Relaxed crystal structures

ScZrP2 (P4/nmm), relaxed in r2SCAN+rVV10:
{"group": "P4/nmm", "origin": 2, "cell": {"a": 3.737, "c": 10.582}, "sites": [["Sc", "2c", 0.25, 0.25, 0.1244], ["P", "2c", 0.25, 0.25, 0.3731], ["Zr", "2c", 0.25, 0.25, 0.623], ["P", "2c", 0.25, 0.25, 0.8744]]}

ScHfP2 (P4/nmm), relaxed in r2SCAN+rVV10:
{"group": "P4/nmm", "origin": 2, "cell": {"a": 3.711, "c": 10.509}, "sites": [["Sc", "2c", 0.25, 0.25, 0.1242], ["P", "2c", 0.25, 0.25, 0.3754], ["Hf", "2c", 0.25, 0.25, 0.6246], ["P", "2c", 0.25, 0.25, 0.8728]]}

ScTiAsP (P4/nmm), relaxed in r2SCAN+rVV10:
{"group": "P4/nmm", "origin": 2, "cell": {"a": 3.694, "c": 10.414}, "sites": [["Sc", "2c", 0.25, 0.25, 0.1227], ["As", "2c", 0.25, 0.25, 0.3826], ["Ti", "2c", 0.25, 0.25, 0.6357], ["P", "2c", 0.25, 0.25, 0.8706]]}

ScZrAsP (P4/nmm), relaxed in r2SCAN+rVV10:
{"group": "P4/nmm", "origin": 2, "cell": {"a": 3.781, "c": 10.773}, "sites": [["Sc", "2c", 0.25, 0.25, 0.1307], ["P", "2c", 0.25, 0.25, 0.3742], ["Zr", "2c", 0.25, 0.25, 0.6174], ["As", "2c", 0.25, 0.25, 0.8745]]}

ScHfAsP (P4/nmm), relaxed in r2SCAN+rVV10:
{"group": "P4/nmm", "origin": 2, "cell": {"a": 3.756, "c": 10.7}, "sites": [["Sc", "2c", 0.25, 0.25, 0.1309], ["P", "2c", 0.25, 0.25, 0.3759], ["Hf", "2c", 0.25, 0.25, 0.6176], ["As", "2c", 0.25, 0.25, 0.8728]]}

ScHfAsP (P63/mmc), relaxed in r2SCAN+rVV10:
{"group": "P6_3/mmc", "cell": {"a": 3.758, "c": 24.895}, "sites": [["As", "2a", 0, 0, 0], ["Sc", "4f", "1/3", "2/3", 0.0639], ["P", "4f", "2/3", "1/3", 0.1252], ["Hf", "4e", 0, 0, 0.1828], ["As", "2c", "1/3", "2/3", 0.25]]}

ScHfAsP (R3m), relaxed in r2SCAN+rVV10:
{"group": "R3m", "cell": {"a": 3.754, "c": 18.608}, "sites": [["Sc", "3a", 0, 0, 0], ["P", "3a", 0, 0, 0.2532], ["Hf", "3a", 0, 0, 0.5079], ["As", "3a", 0, 0, 0.7545]]}
